Relaxed structures: Sr2SnSiGe

In Sr2SnSiGe, every Ge atom was replaced by Ga or Pb. Each began in the structure of Sr2SnSiGe, and the atoms and the lattice relaxed within its symmetry.

Sr2SnSiGe (Pm), relaxed in BEEF-vdW (VASP):
{"group": "Pm", "cell": {"a": 3.994, "b": 4.705, "c": 7.84, "beta": 104.6}, "sites": [["Ge", "1b", 0.2925, 0.5, 0.5866], ["Si", "1b", 0.697, 0.5, 0.3936], ["Sn", "1b", 0.5097, 0.5, 0.0179], ["Sr", "1a", 0.1301, 0, 0.2591], ["Sr", "1a", 0.8706, 0, 0.7427]]}

Sr2SnSiGe (Pm), relaxed in PBEsol+D3 (GPAW):
{"group": "Pm", "cell": {"a": 3.925, "b": 4.591, "c": 7.515, "beta": 105.03}, "sites": [["Ge", "1b", 0.297, 0.5, 0.5951], ["Si", "1b", 0.6984, 0.5, 0.3961], ["Sn", "1b", 0.5045, 0.5, 0.0083], ["Sr", "1a", 0.1282, 0, 0.2555], ["Sr", "1a", 0.8719, 0, 0.745]]}

Sr2SnSiGe (Pm), relaxed in r2SCAN+SOC (our DFT code):
{"group": "Pm", "cell": {"a": 3.964, "b": 4.674, "c": 7.727, "beta": 104.73}, "sites": [["Ge", "1b", 0.2927, 0.5, 0.5867], ["Si", "1b", 0.6979, 0.5, 0.3954], ["Sn", "1b", 0.5092, 0.5, 0.017], ["Sr", "1a", 0.1282, 0, 0.2556], ["Sr", "1a", 0.8721, 0, 0.7454]]}

Sr2SnSiGe (Pm), relaxed in HSE06 (our DFT code):
{"group": "Pm", "cell": {"a": 3.94, "b": 4.689, "c": 7.77, "beta": 104.64}, "sites": [["Ge", "1b", 0.2925, 0.5, 0.5858], ["Si", "1b", 0.6968, 0.5, 0.3937], ["Sn", "1b", 0.51, 0.5, 0.0188], ["Sr", "1a", 0.1289, 0, 0.2579], ["Sr", "1a", 0.8718, 0, 0.7437]]}

Sr2SnGaSi (Pm), relaxed in PBEsol (our DFT code):
{"group": "Pm", "cell": {"a": 4.032, "b": 4.612, "c": 7.478, "beta": 105.52}, "sites": [["Ga", "1b", 0.2957, 0.5, 0.5924], ["Si", "1b", 0.7041, 0.5, 0.4069], ["Sn", "1b", 0.4991, 0.5, 0.9984], ["Sr", "1a", 0.1267, 0, 0.2527], ["Sr", "1a", 0.8744, 0, 0.7496]]}

Sr2SnGaSi (Pm), relaxed in BEEF-vdW (VASP):
{"group": "Pm", "cell": {"a": 4.112, "b": 4.671, "c": 7.731, "beta": 105.32}, "sites": [["Ga", "1b", 0.2948, 0.5, 0.59], ["Si", "1b", 0.705, 0.5, 0.4081], ["Sn", "1b", 0.499, 0.5, 0.999], ["Sr", "1a", 0.1277, 0, 0.2552], ["Sr", "1a", 0.8734, 0, 0.7478]]}

Sr2SnGaSi (Pm), relaxed in PBEsol+D3 (GPAW):
{"group": "Pm", "cell": {"a": 4.025, "b": 4.589, "c": 7.4, "beta": 105.68}, "sites": [["Ga", "1b", 0.2968, 0.5, 0.5944], ["Si", "1b", 0.7022, 0.5, 0.4035], ["Sn", "1b", 0.4998, 0.5, 0.9996], ["Sr", "1a", 0.1262, 0, 0.2519], ["Sr", "1a", 0.875, 0, 0.7506]]}

Sr2SnGaSi (Pm), relaxed in r2SCAN+SOC (our DFT code):
{"group": "Pm", "cell": {"a": 4.048, "b": 4.698, "c": 7.573, "beta": 105.37}, "sites": [["Ga", "1b", 0.2951, 0.5, 0.5912], ["Si", "1b", 0.7065, 0.5, 0.4113], ["Sn", "1b", 0.4973, 0.5, 0.9952], ["Sr", "1a", 0.126, 0, 0.2513], ["Sr", "1a", 0.875, 0, 0.7509]]}

Sr2SnGaSi (Pm), relaxed in HSE06 (our DFT code):
{"group": "Pm", "cell": {"a": 4.035, "b": 4.732, "c": 7.591, "beta": 105.23}, "sites": [["Ga", "1b", 0.2956, 0.5, 0.5913], ["Si", "1b", 0.7059, 0.5, 0.4094], ["Sn", "1b", 0.4974, 0.5, 0.9962], ["Sr", "1a", 0.1259, 0, 0.2525], ["Sr", "1a", 0.8751, 0, 0.7506]]}

Sr2SnPbSi (Pm), relaxed in PBEsol (our DFT code):
{"group": "Pm", "cell": {"a": 4.162, "b": 4.675, "c": 7.986, "beta": 104.74}, "sites": [["Pb", "1b", 0.2945, 0.5, 0.5927], ["Si", "1b", 0.6866, 0.5, 0.3716], ["Sn", "1b", 0.5128, 0.5, 0.0216], ["Sr", "1a", 0.1279, 0, 0.253], ["Sr", "1a", 0.8782, 0, 0.761]]}

Sr2SnPbSi (Pm), relaxed in BEEF-vdW (VASP):
{"group": "Pm", "cell": {"a": 4.232, "b": 4.778, "c": 8.284, "beta": 104.56}, "sites": [["Pb", "1b", 0.2921, 0.5, 0.5865], ["Si", "1b", 0.6839, 0.5, 0.3669], ["Sn", "1b", 0.5141, 0.5, 0.0259], ["Sr", "1a", 0.129, 0, 0.2558], ["Sr", "1a", 0.881, 0, 0.765]]}

Sr2SnPbSi (Pm), relaxed in PBEsol+D3 (GPAW):
{"group": "Pm", "cell": {"a": 4.134, "b": 4.627, "c": 7.942, "beta": 104.83}, "sites": [["Pb", "1b", 0.2952, 0.5, 0.593], ["Si", "1b", 0.6863, 0.5, 0.3715], ["Sn", "1b", 0.5114, 0.5, 0.0203], ["Sr", "1a", 0.1268, 0, 0.2513], ["Sr", "1a", 0.8802, 0, 0.7638]]}

Sr2SnPbSi (Pm), relaxed in r2SCAN+SOC (our DFT code):
{"group": "Pm", "cell": {"a": 4.189, "b": 4.729, "c": 8.119, "beta": 104.55}, "sites": [["Pb", "1b", 0.2915, 0.5, 0.5874], ["Si", "1b", 0.6858, 0.5, 0.3707], ["Sn", "1b", 0.5169, 0.5, 0.028], ["Sr", "1a", 0.1281, 0, 0.2529], ["Sr", "1a", 0.8776, 0, 0.761]]}

Sr2SnPbSi (Pm), relaxed in HSE06 (our DFT code):
{"group": "Pm", "cell": {"a": 4.139, "b": 4.781, "c": 8.188, "beta": 104.29}, "sites": [["Pb", "1b", 0.2904, 0.5, 0.5848], ["Si", "1b", 0.6847, 0.5, 0.3687], ["Sn", "1b", 0.5174, 0.5, 0.029], ["Sr", "1a", 0.1295, 0, 0.2555], ["Sr", "1a", 0.878, 0, 0.762]]}

Sr2SnPbSi (Pm), held on the lattice of Sr2SnSiGe, relaxed in r2SCAN (our DFT code):
{"group": "Pm", "cell": {"a": 3.963, "b": 4.678, "c": 7.727, "beta": 104.72}, "sites": [["Pb", "1b", 0.2971, 0.5, 0.5956], ["Si", "1b", 0.6855, 0.5, 0.3702], ["Sn", "1b", 0.5096, 0.5, 0.018], ["Sr", "1a", 0.1256, 0, 0.2505], ["Sr", "1a", 0.8822, 0, 0.7657]]}

Sr2SnPbSi (Pm), held on the lattice of Sr2SnSiGe, relaxed in PBEsol (our DFT code):
{"group": "Pm", "cell": {"a": 3.942, "b": 4.621, "c": 7.578, "beta": 104.92}, "sites": [["Pb", "1b", 0.2991, 0.5, 0.5995], ["Si", "1b", 0.6858, 0.5, 0.3706], ["Sn", "1b", 0.5077, 0.5, 0.0148], ["Sr", "1a", 0.126, 0, 0.2505], ["Sr", "1a", 0.8814, 0, 0.7646]]}

Sr2SnPbSi (Pm), held on the lattice of Sr2SnSiGe, relaxed in BEEF-vdW (VASP):
{"group": "Pm", "cell": {"a": 3.994, "b": 4.703, "c": 7.837, "beta": 104.61}, "sites": [["Pb", "1b", 0.2966, 0.5, 0.5952], ["Si", "1b", 0.684, 0.5, 0.3671], ["Sn", "1b", 0.5094, 0.5, 0.0173], ["Sr", "1a", 0.1268, 0, 0.2526], ["Sr", "1a", 0.8831, 0, 0.7678]]}

Sr2SnPbSi (Pm), held on the lattice of Sr2SnSiGe, relaxed in PBEsol+D3 (GPAW):
{"group": "Pm", "cell": {"a": 3.924, "b": 4.592, "c": 7.514, "beta": 105.03}, "sites": [["Pb", "1b", 0.2997, 0.5, 0.6004], ["Si", "1b", 0.6859, 0.5, 0.3709], ["Sn", "1b", 0.507, 0.5, 0.0136], ["Sr", "1a", 0.1252, 0, 0.2492], ["Sr", "1a", 0.8823, 0, 0.7658]]}

Sr2SnPbSi (Pm), held on the lattice of Sr2SnSiGe, relaxed in r2SCAN+SOC (our DFT code):
{"group": "Pm", "cell": {"a": 3.965, "b": 4.674, "c": 7.727, "beta": 104.73}, "sites": [["Pb", "1b", 0.2972, 0.5, 0.5957], ["Si", "1b", 0.6858, 0.5, 0.3708], ["Sn", "1b", 0.5097, 0.5, 0.0184], ["Sr", "1a", 0.1259, 0, 0.2508], ["Sr", "1a", 0.8814, 0, 0.7643]]}

Sr2SnPbSi (Pm), held on the lattice of Sr2SnSiGe, relaxed in HSE06 (our DFT code):
{"group": "Pm", "cell": {"a": 3.943, "b": 4.688, "c": 7.764, "beta": 104.68}, "sites": [["Pb", "1b", 0.2971, 0.5, 0.595], ["Si", "1b", 0.6849, 0.5, 0.37], ["Sn", "1b", 0.5099, 0.5, 0.0185], ["Sr", "1a", 0.1262, 0, 0.2529], ["Sr", "1a", 0.8819, 0, 0.7636]]}
